Relaxed structures: Fm-3m TaN(100) on Pmn21 Cu2ZnSiS4(110)

6 cells of TaN(100) on 1 of Cu2ZnSiS4(110), with [011] along [001]; the film is strained by +4.0% and −1.7% in the plane and −0.1% along its normal. The learned potential PET-MAD placed the film on the substrate, for up to three pairs of terminations. DFT then relaxed up to 6 Å on each side of the interface, with the rest of the substrate held and the rest of the film rigid, and the same atoms of each slab alone.

The interface (16 Cu, 36 N, 32 S, 8 Si, 36 Ta and 8 Zn atoms), relaxed in r2SCAN+rVV10:
136
Lattice="6.0986 0 0 0 9.6847 0 0 0 44.8" pbc="T T F"
S 3.768 2.814 6.604
S 0.771 5.22 7.113
Zn 5.893 3.181 7.284
Cu 2.88 4.635 7.533
S 3.729 9.221 7.692
S 0.944 1.41 8.103
Si 3.114 1.481 8.151
Cu 5.805 9.257 8.363
Si 0.067 5.767 9.049
S 4.022 5.851 9.001
Cu 3.129 7.932 9.435
S 0.847 7.716 9.451
Cu 6.082 2.218 10.035
S 3.796 2.167 10.108
S 0.742 4.353 10.522
Zn 3.09 4.367 10.54
Zn 0.041 8.439 11.525
S 3.818 8.405 11.538
Cu 3.031 0.831 11.822
S 0.771 0.943 11.862
Cu 6.08 5.018 12.57
S 3.82 5.072 12.676
Si 3.094 7.062 13.029
S 0.954 7.02 13.076
S 4.003 1.596 13.741
Si 0.045 1.554 13.788
S 0.771 3.543 14.141
Cu 3.031 3.598 14.247
S 3.82 7.673 14.955
Cu 6.08 7.785 14.995
S 0.752 0.226 15.303
Zn 3.087 0.194 15.339
Zn 0.037 4.214 16.278
S 3.802 4.182 16.315
Cu 3.031 6.308 16.622
S 0.771 6.42 16.663
Cu 6.08 0.81 17.371
S 3.82 0.864 17.476
Si 3.094 2.854 17.829
S 0.954 2.812 17.877
S 4.003 7.073 18.541
Si 0.045 7.031 18.589
S 0.771 9.02 18.942
Cu 3.031 9.075 19.048
S 3.827 3.448 19.74
Cu 6.08 3.587 19.781
Zn 3.077 5.637 20.088
S 0.749 5.704 20.121
Zn 0.047 0.039 21.088
S 3.801 9.646 21.145
Cu 3.009 2.082 21.402
S 0.766 2.268 21.469
S 3.851 6.306 22.204
Cu 0.027 6.186 22.265
S 0.95 8.23 22.65
Si 3.092 8.258 22.623
S 4 2.98 23.23
Si 0.028 2.964 23.387
Cu 2.774 4.816 23.449
S 0.67 4.886 24.05
Cu 5.927 9.308 24.236
S 3.794 8.831 24.553
S 0.806 1.536 24.77
Zn 3.24 1.479 24.826
N 2.035 6.659 26.809
N 5.115 6.676 26.828
N 5.119 3.634 26.928
N 2.126 3.583 27.056
Ta 0.515 5.117 27.149
Ta 3.57 5.191 27.215
Ta 3.568 8.21 27.212
N 2.067 0.24 27.309
N 5.167 0.208 27.255
Ta 0.555 1.977 27.278
Ta 3.81 1.998 27.295
Ta 0.551 8.192 27.277
Ta 2.128 6.761 29.137
Ta 1.984 3.386 29.249
Ta 5.26 3.429 29.217
Ta 5.215 6.742 29.152
Ta 5.022 0.274 29.348
N 0.611 5.134 29.316
N 3.643 5.083 29.274
Ta 2.219 0.187 29.352
N 3.684 8.255 29.429
N 0.583 8.417 29.409
N 0.582 1.7 29.482
N 3.579 1.931 29.476
N 2.097 3.59 31.444
N 5.152 3.61 31.402
N 2.109 6.737 31.356
N 5.154 6.794 31.393
N 5.153 0.28 31.531
N 2.091 0.385 31.521
Ta 3.56 8.389 31.648
Ta 0.549 1.986 31.669
Ta 3.649 2.004 31.68
Ta 0.572 5.213 31.67
Ta 3.632 5.202 31.669
Ta 0.639 8.361 31.652
Ta 2.103 3.144 33.647
Ta 5.152 3.144 33.647
Ta 2.103 6.373 33.647
Ta 5.152 6.373 33.647
Ta 2.103 9.601 33.647
Ta 5.152 9.601 33.647
N 0.58 1.52 33.814
N 3.629 1.52 33.814
N 0.58 4.748 33.814
N 3.629 4.748 33.814
N 0.58 7.977 33.814
N 3.629 7.977 33.814
N 2.106 0.036 35.835
N 5.155 0.036 35.835
N 2.106 3.264 35.835
N 5.155 3.264 35.835
N 2.106 6.492 35.835
N 5.155 6.492 35.835
Ta 0.581 1.636 36.06
Ta 3.63 1.636 36.06
Ta 0.581 4.864 36.06
Ta 3.63 4.864 36.06
Ta 0.581 8.092 36.06
Ta 3.63 8.092 36.06
Ta 2.107 3.071 37.98
Ta 5.156 3.071 37.98
Ta 2.107 6.299 37.98
Ta 5.156 6.299 37.98
Ta 2.107 9.527 37.98
Ta 5.156 9.527 37.98
N 0.583 1.462 38.323
N 3.633 1.462 38.323
N 0.583 4.69 38.323
N 3.633 4.69 38.323
N 0.583 7.918 38.323
N 3.633 7.918 38.323

The strained slab of Fm-3m TaN(100) alone (36 N and 36 Ta atoms), relaxed in r2SCAN+rVV10:
72
Lattice="6.0986 0 0 0 9.6847 0 0 0 25.6" pbc="T T F"
N 2.012 6.837 7.007
N 5.066 6.842 7.007
N 1.984 0.358 7.191
N 5.092 0.357 7.195
N 2.044 3.638 7.18
N 5.031 3.637 7.179
Ta 3.536 1.957 7.522
Ta 0.488 2.06 7.527
Ta 0.489 5.311 7.473
Ta 3.541 5.3 7.461
Ta 0.491 8.388 7.462
Ta 3.536 8.386 7.482
Ta 1.884 3.509 9.448
Ta 5.191 3.51 9.45
Ta 2.009 6.769 9.383
Ta 5.068 6.764 9.381
Ta 2.16 0.319 9.452
Ta 4.916 0.322 9.454
N 3.536 5.11 9.545
N 0.487 8.46 9.544
N 0.489 1.765 9.622
N 3.538 2.08 9.638
N 0.491 5.204 9.616
N 3.541 8.298 9.62
N 2.021 0.411 11.631
N 5.055 0.427 11.631
N 2.003 3.672 11.622
N 5.073 3.666 11.626
N 2.014 6.883 11.583
N 5.062 6.873 11.581
Ta 0.495 2.034 11.845
Ta 3.535 5.281 11.847
Ta 0.48 8.505 11.847
Ta 3.547 8.492 11.849
Ta 3.531 2.08 11.857
Ta 0.493 5.307 11.861
Ta 2.013 3.207 13.825
Ta 5.063 3.207 13.825
Ta 2.013 6.435 13.825
Ta 5.063 6.435 13.825
Ta 2.013 9.663 13.825
Ta 5.063 9.663 13.825
N 0.49 1.582 13.992
N 3.539 1.582 13.992
N 0.49 4.81 13.992
N 3.539 4.81 13.992
N 0.49 8.039 13.992
N 3.539 8.039 13.992
N 2.016 0.098 16.012
N 5.066 0.098 16.012
N 2.016 3.326 16.012
N 5.066 3.326 16.012
N 2.016 6.554 16.012
N 5.066 6.554 16.012
Ta 0.491 1.698 16.237
Ta 3.541 1.698 16.237
Ta 0.491 4.926 16.237
Ta 3.541 4.926 16.237
Ta 0.491 8.155 16.237
Ta 3.541 8.155 16.237
Ta 2.018 3.133 18.157
Ta 5.067 3.133 18.157
Ta 2.018 6.361 18.157
Ta 5.067 6.361 18.157
Ta 2.018 9.589 18.157
Ta 5.067 9.589 18.157
N 0.494 1.524 18.501
N 3.543 1.524 18.501
N 0.494 4.752 18.501
N 3.543 4.752 18.501
N 0.494 7.98 18.501
N 3.543 7.98 18.501
